Relaxed point defects in BiLu15O24 (R-3)

Each is one defect in a periodic cell, named by the atoms that it adds and removes. Nearby atoms may have rearranged, and its site needn't be the most stable one. Unless it was free, the lattice is the bulk crystal's, which may come from another functional.

O in place of one Lu atom (Bi2Lu29O49, charge -1), loosely relaxed in r2SCAN:
80
Lattice="7.3597 4.2492 -6.0016 -7.3597 4.2492 -6.0016 0 8.4983 6.0016" pbc="T T T"
Bi -0.016 8.498 -11.912
Lu -3.65 6.38 -8.995
Lu -0.202 6.219 -8.729
O 1.717 7.279 -8.515
O -1.938 7.71 -8.513
O 0.264 10.572 -8.5
O -3.545 6.053 -6.781
O 3.963 6.669 -6.82
O -0.306 12.805 -6.791
O -0.182 6.693 -6.58
O 1.981 9.333 -6.508
O -1.667 9.776 -6.531
Lu 0.283 10.735 -6.26
Lu 3.867 4.411 -6.165
Lu 1.832 7.126 -6.204
Lu -5.484 7.193 -6.209
Lu -2.035 7.585 -6.249
Lu 1.623 13.943 -6.148
Lu -3.921 4.147 -5.77
Lu -1.839 14.061 -5.786
O -3.965 8.494 -5.317
O 2.018 11.928 -5.348
O 2.193 5.213 -5.194
O 5.448 5.281 -4.93
O -5.547 5.431 -4.914
O 0.084 14.88 -4.917
O -0.022 10.33 -4.078
O -1.57 7.501 -4.018
O 1.684 7.652 -4.007
O -3.346 10.807 -3.883
O 3.807 10.295 -3.768
O -2.039 13.535 -3.659
O -3.322 4.27 -3.623
O 5.404 7.776 -3.637
O -0.298 4.305 -3.423
Lu 1.58 5.371 -3.222
Lu -3.42 8.68 -3.211
Lu -5.402 11.413 -3.155
Lu 1.902 11.453 -3.205
Lu -3.658 2.143 -2.972
Lu -7.313 8.516 -2.993
Bi 0.047 8.5 -2.988
Lu -5.221 5.181 -2.774
Lu -1.825 5.569 -2.775
Lu 5.496 5.62 -2.801
Lu 3.501 8.355 -2.784
Lu -1.505 11.622 -2.849
O 0.358 12.689 -2.556
O 2.091 3.462 -2.336
O -5.31 9.282 -2.328
O 3.378 12.755 -2.33
O 3.428 6.176 -2.234
O -3.727 6.743 -2.197
O -1.574 9.371 -1.974
O 1.645 9.529 -1.964
O 0.1 6.677 -1.916
O -3.044 11.449 -1.369
O -0.059 2.067 -1.037
O 5.643 11.626 -1.027
O -5.644 11.8 -1
O 4.013 8.489 -0.681
O -1.953 5.094 -0.632
O -1.868 11.989 -0.575
Lu -3.649 6.382 0.014
Lu 3.69 6.361 -0.023
Lu -1.586 3.085 0.18
Lu -1.83 9.858 0.24
Lu -0.218 6.285 0.276
Lu 2.079 9.416 0.267
O -1.921 7.687 0.547
O 1.726 7.231 0.554
O 0.2 10.266 0.609
O 0.364 4.212 0.797
O 3.59 10.941 0.786
O -3.952 10.386 0.888
O -0.181 6.455 2.517
O 2.003 9.306 2.53
O -1.69 9.741 2.532
Lu -2.06 7.595 2.835
Lu 0.248 10.768 2.76

O in place of one Lu atom (Bi2Lu29O49, charge -3), loosely relaxed in r2SCAN:
80
Lattice="7.3597 4.2492 -6.0016 -7.3597 4.2492 -6.0016 0 8.4983 6.0016" pbc="T T T"
O 1.61 7.23 -8.512
O -1.891 7.683 -8.536
O 0.202 10.57 -8.471
O -3.611 6.225 -6.863
O 3.877 6.582 -6.803
O -0.353 12.826 -6.839
O -0.262 6.429 -6.514
O 1.911 9.311 -6.519
O -1.712 9.748 -6.508
Lu 1.84 7.134 -6.251
Lu 0.235 10.762 -6.257
Lu -5.472 7.15 -6.214
Lu -2.128 7.556 -6.227
Lu -0.094 4.261 -5.97
Bi -7.214 4.261 -5.906
Lu 5.723 7.296 -5.83
O 1.939 5.007 -5.382
O -4.04 8.559 -5.353
O 1.945 11.898 -5.398
O 5.388 5.259 -4.925
O 0.095 14.827 -4.92
O -5.739 5.557 -4.831
O -1.771 7.368 -4.069
O 1.889 7.546 -4.087
O -0.13 10.58 -4.098
O 3.758 10.324 -3.814
O -3.471 10.871 -3.827
O -0.258 4.364 -3.712
O 5.365 7.756 -3.659
O -2.041 13.524 -3.684
Lu 0.233 2.284 -3.222
O -3.342 4.185 -3.158
Lu 1.631 5.427 -3.226
Lu -3.479 8.631 -3.224
Lu 1.831 11.463 -3.235
Bi -0.02 8.487 -3.007
Lu -3.692 14.848 -2.97
Lu -1.634 11.553 -2.886
Lu -5.222 5.144 -2.819
Lu -1.851 5.553 -2.784
Lu 5.504 5.605 -2.804
Lu 3.47 8.392 -2.811
Lu -0.275 14.701 -2.792
O 2.016 3.467 -2.419
O -5.378 9.254 -2.409
O 3.329 12.743 -2.353
O 3.445 6.16 -2.207
O -3.778 6.75 -2.186
O 0.288 12.649 -2.212
O -1.864 9.446 -1.97
O 1.761 9.657 -1.964
O 0.133 6.438 -1.928
O -0.096 2.063 -1.073
O 5.589 11.63 -1.059
O -5.804 11.709 -1.149
O -2.126 11.937 -0.878
O 3.996 8.492 -0.655
O -2.021 5.067 -0.598
Lu -5.745 9.706 -0.23
Lu 3.88 12.876 -0.215
Lu -3.691 6.412 -0.014
Lu 3.657 6.383 -0.014
Lu -0.269 6.238 0.214
Lu 2.075 9.45 0.205
Lu 5.513 9.838 0.174
Lu -1.954 9.928 0.216
O 1.656 7.28 0.489
O -1.916 7.7 0.501
O 0.228 10.589 0.483
O -2.142 12.246 0.57
O 0.306 4.185 0.761
O 3.573 10.941 0.783
O -3.978 10.039 0.863
O -0.268 6.415 2.465
O 1.897 9.328 2.469
O -1.674 9.741 2.504
Lu 1.813 7.152 2.789
Lu -2.099 7.604 2.796
Lu -3.727 10.635 2.922
Lu 0.012 4.227 2.959

O in place of one Lu atom (Bi2Lu29O49, charge -5), loosely relaxed in r2SCAN:
80
Lattice="7.3597 4.2492 -6.0016 -7.3597 4.2492 -6.0016 0 8.4983 6.0016" pbc="T T T"
O -1.87 7.649 -8.558
O 1.655 7.195 -8.543
O 0.164 10.393 -8.447
O -3.558 6.157 -6.855
O 3.917 6.555 -6.863
O -0.267 12.761 -6.879
O 1.967 9.302 -6.561
O -0.215 6.401 -6.536
O -1.664 9.748 -6.507
Lu 1.889 7.126 -6.307
Lu -2.096 7.548 -6.277
Lu 0.267 10.73 -6.263
Lu -5.417 6.99 -6.001
Lu -3.651 10.619 -6.026
Bi 0.083 16.917 -5.951
Lu 5.743 7.261 -5.829
Lu -1.798 13.988 -5.845
O -3.93 8.582 -5.564
O 1.986 4.975 -5.424
O 2.005 11.88 -5.385
O -5.658 5.046 -5.007
O 5.305 5.238 -4.922
O 0.11 14.762 -4.933
O -1.762 7.303 -4.126
O 1.975 7.511 -4.14
O -0.106 10.574 -4.088
O -0.282 4.311 -3.813
O -5.283 7.269 -3.843
O 3.799 10.292 -3.789
O -3.448 10.82 -3.836
O 5.457 7.714 -3.651
O -2.027 13.48 -3.663
O -3.28 4.191 -3.337
Lu 1.661 5.397 -3.263
Lu -3.591 8.496 -3.334
Lu 1.859 11.428 -3.241
Lu -7.067 8.302 -3.139
Bi -0.04 8.468 -3.072
Lu -3.678 14.827 -2.96
Lu -5.155 5.286 -2.944
Lu -1.815 5.529 -2.764
Lu 5.498 5.576 -2.81
Lu 3.529 8.352 -2.84
Lu -1.652 11.515 -2.796
Lu -0.233 14.683 -2.81
O 2.038 3.45 -2.447
O 3.365 12.731 -2.411
O -5.273 9.366 -2.294
O 3.451 6.15 -2.222
O 0.351 12.641 -2.231
O -3.536 6.721 -2.061
O 0.165 6.398 -1.974
O -1.807 9.354 -1.992
O 1.769 9.608 -1.977
O -5.893 11.686 -1.183
O 5.513 11.476 -1.114
O -0.06 2.011 -1.045
O 4.023 8.473 -0.687
O -1.866 11.841 -0.717
O -2.006 4.997 -0.603
Lu 3.888 12.822 -0.256
Lu -5.687 9.691 -0.221
Lu -3.644 6.346 0.009
Lu -0.058 12.713 -0.017
Lu -0.227 6.188 0.187
Lu 2.11 9.418 0.195
Lu -1.873 9.857 0.171
O 1.689 7.26 0.468
O -1.868 7.638 0.503
O 0.291 10.553 0.527
O 0.267 4.161 0.629
O -3.886 10.085 0.817
O 3.605 10.898 0.783
O -0.199 6.34 2.419
O 1.936 9.295 2.469
O -1.626 9.718 2.486
Lu 1.835 7.119 2.783
Lu -2.042 7.551 2.768
Lu 0.289 10.754 2.809
Lu -3.702 10.65 2.889

O in place of one Lu atom (Bi2Lu29O49, charge -2, atomic moments summing to 0.9 μB), loosely relaxed in r2SCAN:
80
Lattice="7.3597 4.2492 -6.0016 -7.3597 4.2492 -6.0016 0 8.4983 6.0016" pbc="T T T"
Bi -0.019 8.498 -11.909
Lu -3.649 6.374 -8.995
Lu -0.202 6.224 -8.715
O 1.718 7.28 -8.518
O -1.941 7.71 -8.521
O 0.264 10.57 -8.507
O -3.559 6.057 -6.781
O 3.97 6.656 -6.82
O -0.299 12.82 -6.795
O -0.177 6.725 -6.573
O 1.972 9.333 -6.502
O -1.659 9.771 -6.524
Lu 3.86 4.405 -6.173
Lu 1.849 7.114 -6.189
Lu -2.049 7.583 -6.237
Lu 0.291 10.75 -6.247
Lu 1.631 13.946 -6.157
Lu -3.667 10.61 -6.023
Lu -3.925 4.16 -5.754
Lu -1.834 14.057 -5.778
O 2.038 11.947 -5.361
O -3.991 8.51 -5.339
O 2.17 5.168 -5.225
O 5.437 5.276 -4.923
O -5.555 5.439 -4.905
O 0.094 14.88 -4.911
O -0.038 10.453 -4.098
O -1.678 7.416 -4.041
O 1.811 7.612 -4.024
O -3.353 10.811 -3.884
O 3.823 10.3 -3.778
O -2.029 13.539 -3.654
O -3.328 4.264 -3.615
O 5.414 7.773 -3.631
O -0.307 4.289 -3.47
Lu 1.583 5.372 -3.233
Lu -3.414 8.663 -3.214
Lu -5.395 11.407 -3.166
Lu 1.886 11.459 -3.202
Lu -3.657 2.142 -2.972
Lu -7.309 8.515 -2.993
Bi 0.047 8.498 -2.998
Lu -5.216 5.181 -2.758
Lu -1.813 5.564 -2.772
Lu 5.493 5.622 -2.787
Lu 3.501 8.366 -2.782
Lu -1.502 11.616 -2.835
O 0.363 12.709 -2.508
O 2.086 3.455 -2.342
O -5.313 9.282 -2.329
O 3.386 12.759 -2.338
O 3.438 6.159 -2.222
O -3.744 6.737 -2.181
O -1.675 9.391 -1.961
O 0.116 6.56 -1.901
O 1.742 9.598 -1.95
O -3.07 11.518 -1.369
O -0.067 2.063 -1.04
O 5.647 11.622 -1.03
O -5.652 11.808 -1.003
O 4.036 8.475 -0.659
O -1.972 5.078 -0.614
O -1.871 12.012 -0.568
Lu 1.87 2.947 -0.215
Lu -3.65 6.381 0.017
Lu -1.591 3.082 0.19
Lu 2.09 9.418 0.248
Lu -1.836 9.862 0.22
Lu -0.223 6.273 0.264
O 1.722 7.236 0.55
O -1.914 7.687 0.541
O 0.198 10.244 0.602
O 0.358 4.2 0.799
O 3.604 10.938 0.789
O -3.951 10.398 0.885
O -0.178 6.456 2.525
O 2.005 9.303 2.532
O -1.687 9.742 2.535
Lu 0.251 10.769 2.746
Lu -2.061 7.596 2.823

O in place of one Lu atom (Bi2Lu29O49, charge -4, atomic moments summing to 0.9 μB), loosely relaxed in r2SCAN:
80
Lattice="7.3597 4.2492 -6.0016 -7.3597 4.2492 -6.0016 0 8.4983 6.0016" pbc="T T T"
Lu -1.833 9.805 -8.809
O 1.664 7.187 -8.526
O -1.887 7.638 -8.548
O 0.165 10.418 -8.411
O -3.583 6.134 -6.843
O 3.931 6.545 -6.821
O -0.267 12.781 -6.848
O 1.967 9.304 -6.553
O -0.214 6.404 -6.536
O -1.66 9.735 -6.517
Lu 1.886 7.126 -6.292
Lu -2.107 7.533 -6.272
Lu 0.267 10.736 -6.238
Lu -5.418 7.01 -6.006
Lu -3.645 10.615 -6.043
Lu -1.821 13.996 -5.832
O -3.933 8.586 -5.568
O 1.997 4.975 -5.408
O 2.004 11.89 -5.367
O 5.495 5.145 -4.975
O 0.069 14.895 -4.957
O -5.863 5.086 -4.945
O -1.764 7.307 -4.123
O 1.952 7.507 -4.128
O -0.101 10.567 -4.072
O -3.442 10.825 -3.85
O -0.289 4.307 -3.822
O -5.269 7.246 -3.847
O 3.818 10.286 -3.783
O 5.451 7.67 -3.683
O -2.006 13.486 -3.683
O -3.309 4.199 -3.352
Lu -3.586 8.493 -3.331
Lu 1.653 5.387 -3.249
Lu 1.867 11.419 -3.227
Lu -7.059 8.292 -3.138
Bi -0.044 8.467 -3.054
Lu -3.682 14.817 -2.951
Lu -5.171 5.278 -2.894
Lu 3.526 8.337 -2.853
Lu -1.826 5.526 -2.775
Lu -1.648 11.517 -2.793
Lu -0.231 14.696 -2.8
O 2.028 3.435 -2.433
O 3.391 12.71 -2.378
O -5.276 9.371 -2.282
O 3.471 6.131 -2.247
O 0.363 12.654 -2.243
O -3.537 6.721 -2.053
O 0.155 6.383 -1.972
O -1.83 9.363 -1.99
O 1.78 9.599 -1.981
O -5.901 11.695 -1.202
O -0.056 1.961 -1.064
O 5.605 11.555 -1.092
O 4.034 8.474 -0.704
O -1.869 11.855 -0.721
O -2.005 4.995 -0.605
Lu 3.884 12.841 -0.251
Lu -5.704 9.695 -0.209
Lu -3.643 6.353 0.012
Bi -7.34 12.664 -0.033
Lu -0.059 12.713 -0.027
Lu -1.593 3.028 0.169
Lu -0.228 6.19 0.181
Lu 2.113 9.411 0.182
Lu -1.893 9.875 0.165
O 1.691 7.255 0.457
O -1.863 7.646 0.506
O 0.293 10.547 0.513
O 0.276 4.155 0.616
O -3.907 10.092 0.835
O 3.617 10.9 0.762
O -0.198 6.328 2.42
O 1.94 9.289 2.457
O -1.626 9.721 2.485
Lu 1.846 7.115 2.749
Lu -2.032 7.554 2.743
Lu 0.292 10.755 2.773
Lu -3.696 10.652 2.901

O in place of one Bi atom (BiLu30O49, charge -1), loosely relaxed in r2SCAN:
80
Lattice="7.3597 4.2492 -6.0016 -7.3597 4.2492 -6.0016 0 8.4983 6.0016" pbc="T T T"
Lu 2.06 9.342 -8.755
O -1.922 7.655 -8.505
O 0.232 10.554 -8.486
O 1.658 7.166 -8.422
O -3.607 6.058 -6.869
O -0.36 12.794 -6.862
O 3.891 6.63 -6.833
O -0.277 6.394 -6.498
O 1.902 9.303 -6.494
O -1.692 9.737 -6.524
Lu 1.833 7.115 -6.251
Lu -2.109 7.558 -6.29
Lu 0.22 10.772 -6.277
Lu 3.662 10.616 -6.013
Lu -4.023 4.144 -5.806
Lu 5.749 7.215 -5.833
Lu -1.784 14.112 -5.831
O 1.972 5.036 -5.38
O -3.99 8.51 -5.4
O 1.963 11.937 -5.377
O 5.308 5.276 -4.913
O 0.114 14.671 -4.9
O -6.015 4.561 -4.757
O -5.233 5.858 -4.778
O -1.612 7.478 -4.057
O -0.113 10.372 -4.052
O 1.644 7.624 -4.042
O -0.322 4.365 -3.799
O 3.702 10.294 -3.794
O -3.434 10.799 -3.818
O -3.34 4.193 -3.596
O 5.357 7.759 -3.64
O -2.077 13.49 -3.633
Lu 1.607 5.414 -3.281
Lu -3.524 8.605 -3.268
Lu 1.841 11.453 -3.259
Lu 5.255 11.814 -3.181
Bi -0.032 8.497 -3.016
Lu 3.655 14.85 -3.011
Lu 5.514 5.58 -2.865
Lu -0.259 14.705 -2.853
Lu -1.896 5.525 -2.775
Lu 3.486 8.355 -2.79
Lu -1.672 11.581 -2.769
O 2.049 3.499 -2.472
O -5.386 9.205 -2.435
O 3.296 12.76 -2.408
O 3.406 6.164 -2.25
O -3.726 6.69 -2.211
O 0.268 12.598 -2.232
O 0.056 6.613 -1.993
O -1.703 9.359 -1.986
O 1.567 9.502 -1.996
O -5.273 11.678 -1.18
O -0.104 2.28 -1.14
O 5.449 11.502 -1.13
O -2.005 5.041 -0.66
O 3.967 8.504 -0.679
O -2.033 11.935 -0.648
Lu 1.768 3.024 -0.339
Lu -5.766 9.764 -0.228
Lu 3.968 12.835 -0.217
Lu 3.686 6.384 -0.031
Lu -0.034 12.734 -0.018
Lu -0.273 6.243 0.231
Lu 2.068 9.417 0.223
Lu -1.876 9.834 0.24
O 1.671 7.236 0.454
O -1.958 7.664 0.482
O 0.219 10.569 0.47
O 0.326 4.223 0.77
O -3.917 10.338 0.812
O 3.54 10.929 0.785
O 1.888 9.313 2.442
O -0.257 6.425 2.451
O -1.685 9.727 2.462
Lu 1.833 7.132 2.789
Lu 0.224 10.751 2.793
Lu -0.006 4.232 2.966
Lu 3.669 10.6 2.957

O in place of one Bi atom (BiLu30O49, charge -3), loosely relaxed in r2SCAN:
80
Lattice="7.3597 4.2492 -6.0016 -7.3597 4.2492 -6.0016 0 8.4983 6.0016" pbc="T T T"
Lu 3.71 6.358 -8.973
Lu 0.005 12.714 -8.972
Lu 2.09 9.399 -8.802
Lu -1.848 9.816 -8.777
O 1.685 7.235 -8.466
O -1.913 7.646 -8.454
O 0.234 10.537 -8.453
O -3.57 6.038 -6.807
O 3.897 6.596 -6.79
O -0.333 12.794 -6.802
O -0.229 6.419 -6.484
O 1.901 9.311 -6.459
O -1.673 9.706 -6.449
Lu 1.862 7.121 -6.208
Lu -2.093 7.534 -6.193
Lu 0.243 10.766 -6.195
Lu -3.684 10.595 -5.983
Lu 3.66 10.636 -5.976
Lu -3.969 4.134 -5.775
Lu -1.777 14.091 -5.779
Lu 5.692 7.222 -5.712
O 2.005 4.984 -5.392
O -4.011 8.483 -5.364
O 1.995 11.969 -5.353
O -5.441 5.503 -4.866
O 0.124 14.726 -4.875
O 5.297 5.247 -4.834
O -1.764 7.279 -4.02
O 1.875 7.514 -4.036
O -0.121 10.553 -4.033
O -0.292 4.377 -3.901
O 3.747 10.293 -3.784
O -3.451 10.81 -3.793
O -3.325 4.183 -3.582
O 5.367 7.749 -3.558
O -2.048 13.497 -3.59
Lu 1.645 5.377 -3.231
Lu -3.49 8.563 -3.208
Lu -5.517 11.368 -3.173
Lu 1.841 11.445 -3.214
Lu 5.275 11.8 -3.177
Bi -0.012 8.449 -2.973
Lu -3.674 14.836 -2.987
Lu 3.475 8.366 -2.751
Lu -1.653 11.548 -2.764
Lu -0.241 14.719 -2.814
Lu -1.819 5.443 -2.708
O 2.045 3.418 -2.397
O -5.375 9.201 -2.377
O 3.334 12.77 -2.39
O 3.441 6.12 -2.17
O -3.75 6.647 -2.174
O 0.305 12.647 -2.221
O 0.124 6.336 -1.915
O -1.894 9.417 -1.933
O 1.759 9.63 -1.927
O -0.588 3.203 -1.573
O 5.455 11.465 -1.113
O -5.312 11.709 -1.112
O -0.083 1.882 -1.01
O 4.016 8.45 -0.598
O -1.995 11.964 -0.616
O -2.086 5.054 -0.5
Lu 1.816 2.887 -0.185
Lu -5.752 9.761 -0.185
Lu 3.98 12.814 -0.19
Lu 0.012 12.742 -0.032
Lu -0.263 6.159 0.245
Lu 2.121 9.388 0.226
Lu -1.871 9.837 0.224
O 1.668 7.219 0.491
O -1.904 7.663 0.495
O 0.245 10.545 0.476
O -3.902 10.355 0.848
O 3.573 10.915 0.839
O 0.323 4.11 0.857
O -0.239 6.389 2.492
O 1.928 9.285 2.471
O -1.654 9.707 2.474
Lu 0.26 10.746 2.712

O in place of one Bi atom (BiLu30O49, charge -5), relaxed in r2SCAN:
80
Lattice="7.3597 4.2492 -6.0016 -7.3597 4.2492 -6.0016 0 8.4983 6.0016" pbc="T T T"
O 1.737 7.243 -8.507
O 0.305 10.575 -8.514
O -1.691 7.637 -8.42
O -3.537 6.084 -6.893
O -0.286 12.811 -6.868
O 3.973 6.618 -6.808
O -0.205 6.414 -6.475
O 1.946 9.323 -6.509
O -1.651 9.732 -6.518
Lu 1.898 7.113 -6.266
Lu -2.059 7.552 -6.252
Lu 0.262 10.774 -6.283
Lu 4.123 4.387 -6.015
Lu -3.629 10.625 -6.007
Lu -3.925 4.171 -5.846
Lu -1.741 14.092 -5.822
O 1.97 5.011 -5.612
O -3.983 8.507 -5.393
O 2.068 11.964 -5.427
O 5.82 5.319 -5.045
O -5.38 5.481 -4.902
O 0.19 14.689 -4.905
O -1.747 7.311 -4.085
O 1.97 7.519 -4.117
O -0.099 10.644 -4.112
O -0.233 4.338 -3.854
O 3.758 4.432 -3.856
O 3.792 10.316 -3.834
O -3.427 10.841 -3.798
O -3.257 4.191 -3.628
O 5.392 7.752 -3.638
O -2.021 13.562 -3.62
Lu 1.877 5.319 -3.358
Lu -3.454 8.599 -3.252
Lu 1.877 11.461 -3.261
Lu -5.489 11.425 -3.203
Lu 5.29 11.829 -3.163
Lu 3.736 2.377 -3.124
Bi 0.064 8.44 -3.079
Lu 5.416 5.503 -2.975
Lu -7.335 8.466 -3.033
Lu -5.237 5.165 -2.845
Lu -1.762 5.518 -2.808
Lu 3.533 8.38 -2.772
Lu -1.625 11.595 -2.817
Lu -0.179 14.692 -2.843
O -5.347 9.228 -2.434
O 3.36 12.78 -2.441
O 1.96 3.419 -2.317
O -3.719 6.678 -2.22
O 0.331 12.626 -2.227
O 3.403 6.281 -2.104
O 0.158 6.447 -1.976
O -1.817 9.425 -1.986
O 1.778 9.623 -1.995
O -0.111 2.283 -1.175
O 5.526 11.507 -1.117
O -5.288 11.719 -1.137
O -1.972 5.065 -0.662
O -1.978 11.967 -0.666
O 4.08 8.463 -0.632
Lu 1.802 2.864 -0.226
Lu -5.707 9.76 -0.234
Lu -3.642 6.365 -0.026
Lu 0.024 12.738 -0.039
Lu -1.522 3.012 0.163
Lu -0.207 6.225 0.187
Lu 2.132 9.402 0.186
Lu -1.828 9.85 0.183
O 0.257 10.544 0.435
O 1.709 7.243 0.485
O -1.88 7.674 0.461
O 3.623 10.807 0.665
O 0.377 4.2 0.794
O -3.867 10.372 0.808
O 1.951 9.347 2.433
O -1.635 9.726 2.445
O -0.209 6.433 2.456
Lu 0.29 10.759 2.793
Lu -3.621 10.597 3.004

O in place of one Bi atom (BiLu30O49, charge -4, atomic moments summing to 0.9 μB), loosely relaxed in r2SCAN:
80
Lattice="7.3597 4.2492 -6.0016 -7.3597 4.2492 -6.0016 0 8.4983 6.0016" pbc="T T T"
O 1.74 7.243 -8.508
O 0.281 10.563 -8.518
O -1.691 7.651 -8.414
O -3.541 6.088 -6.904
O -0.287 12.807 -6.87
O 3.973 6.601 -6.808
O -0.208 6.417 -6.474
O 1.947 9.324 -6.515
O -1.649 9.74 -6.52
Lu 1.892 7.12 -6.27
Lu 0.278 10.778 -6.268
Lu -2.062 7.549 -6.243
Lu -3.636 10.632 -5.983
Lu -3.934 4.173 -5.845
Lu -1.738 14.093 -5.826
O 1.956 5.005 -5.604
O -3.983 8.508 -5.389
O 2.069 11.963 -5.423
O 5.732 5.223 -5.024
O -5.39 5.502 -4.904
O 0.186 14.692 -4.906
O -1.744 7.313 -4.08
O 1.982 7.523 -4.117
O -0.101 10.636 -4.11
O 3.847 4.509 -3.914
O -0.228 4.334 -3.845
O 3.799 10.314 -3.833
O -3.43 10.843 -3.785
O 5.395 7.716 -3.655
O -3.262 4.194 -3.63
O -2.025 13.57 -3.62
Lu 1.863 5.362 -3.363
Lu 1.871 11.457 -3.261
Lu -3.451 8.6 -3.246
Lu -5.489 11.432 -3.193
Lu 3.77 2.375 -3.133
Bi 0.056 8.452 -3.074
Lu -7.327 8.477 -3.035
Lu -5.233 5.165 -2.846
Lu -1.762 5.517 -2.813
Lu 5.456 5.545 -2.845
Lu 3.534 8.388 -2.77
Lu -1.627 11.596 -2.814
Lu -0.174 14.697 -2.842
O 2 3.453 -2.36
O -5.349 9.225 -2.434
O 3.359 12.777 -2.427
O -3.714 6.673 -2.217
O 0.33 12.629 -2.226
O 3.422 6.273 -2.092
O 0.179 6.427 -1.99
O -1.809 9.425 -1.985
O 1.78 9.626 -1.992
O -0.107 2.237 -1.133
O 5.516 11.498 -1.134
O -5.296 11.721 -1.129
O -1.971 5.039 -0.658
O -1.987 11.966 -0.665
O 4.077 8.466 -0.628
Lu 1.822 2.875 -0.238
Lu -5.708 9.762 -0.234
Lu 4.032 12.831 -0.138
Lu -3.644 6.366 -0.026
Lu 0.005 12.738 -0.036
Lu -1.543 3.028 0.16
Lu -0.196 6.223 0.179
Lu 2.123 9.399 0.188
Lu -1.826 9.849 0.183
O -1.874 7.666 0.449
O 1.709 7.244 0.489
O 0.256 10.547 0.456
O 3.609 10.821 0.664
O 0.364 4.189 0.788
O -3.866 10.369 0.807
O -0.207 6.425 2.449
O 1.968 9.358 2.44
O -1.631 9.728 2.45
Lu -2.055 7.576 2.815
Lu 0.293 10.751 2.8
Lu -3.621 10.606 2.99

Lu in place of one O atom (Bi2Lu31O47, charge +1), loosely relaxed in r2SCAN:
80
Lattice="7.3597 4.2492 -6.0016 -7.3597 4.2492 -6.0016 0 8.4983 6.0016" pbc="T T T"
O -1.795 7.747 -8.616
O 1.679 7.244 -8.483
O 0.225 10.565 -8.463
O -3.5 6.096 -6.776
O 3.878 6.577 -6.779
O -0.273 12.772 -6.806
O -0.257 6.432 -6.512
O 1.926 9.327 -6.508
O -1.709 9.778 -6.452
Lu 1.825 7.192 -6.2
Lu -2.069 7.603 -6.166
Lu 0.285 10.736 -6.196
Lu -0.083 4.235 -5.946
Lu -3.896 4.175 -5.754
Lu 5.694 7.328 -5.759
Lu -1.824 13.753 -5.818
O 1.893 5.029 -5.378
O 2.012 11.962 -5.378
O -4.003 8.526 -5.339
O -5.52 5.492 -4.974
O 0.085 14.817 -4.875
Lu 5.876 3.554 -4.736
O -0.12 10.569 -4.052
O -1.743 7.358 -4.045
O 1.834 7.546 -4.049
O -0.328 4.325 -3.778
O 3.769 10.306 -3.81
O -3.474 10.877 -3.792
O -3.349 4.244 -3.612
O 5.364 7.743 -3.589
O -1.972 13.506 -3.616
Lu 1.628 5.409 -3.199
Lu -3.496 8.616 -3.187
Lu 1.839 11.403 -3.248
Lu -3.657 2.17 -3.023
Lu -7.318 8.491 -3.009
Bi -0.019 8.473 -2.941
Lu -3.681 14.804 -2.916
Lu -5.294 5.187 -2.847
Lu -1.845 5.542 -2.759
Lu 3.424 8.396 -2.807
Lu -1.653 11.515 -2.764
Lu -0.112 14.556 -2.683
Lu 5.461 5.781 -2.62
O 3.322 12.789 -2.474
O 2.078 3.442 -2.384
O -5.377 9.286 -2.353
O -3.78 6.686 -2.207
O 3.388 6.182 -2.142
O 0.356 12.565 -2.125
O 0.107 6.37 -1.918
O -1.909 9.436 -1.923
O 1.788 9.66 -1.926
O -0.161 2.45 -1.127
O -5.327 11.754 -1.068
O 5.479 11.503 -0.966
O -2.048 5.031 -0.599
O 3.942 8.449 -0.628
O -2.012 11.973 -0.631
Lu 3.617 12.914 -0.375
Lu 1.836 2.997 -0.181
Lu -5.714 9.711 -0.182
Lu -3.684 6.393 -0.012
Lu 3.588 6.354 0.048
Lu -0.271 6.217 0.233
Lu 2.098 9.437 0.219
Lu -1.873 9.852 0.225
O 1.621 7.311 0.512
O -1.919 7.677 0.524
O 0.247 10.569 0.496
O 0.327 4.196 0.839
O -3.914 10.396 0.824
O 3.828 11.083 0.933
O 2.033 9.354 2.422
O -0.27 6.38 2.502
O -1.698 9.782 2.468
Lu 1.807 7.17 2.794
Lu -2.073 7.584 2.778
Lu 0.27 10.759 2.752
Bi 0.045 8.682 5.039
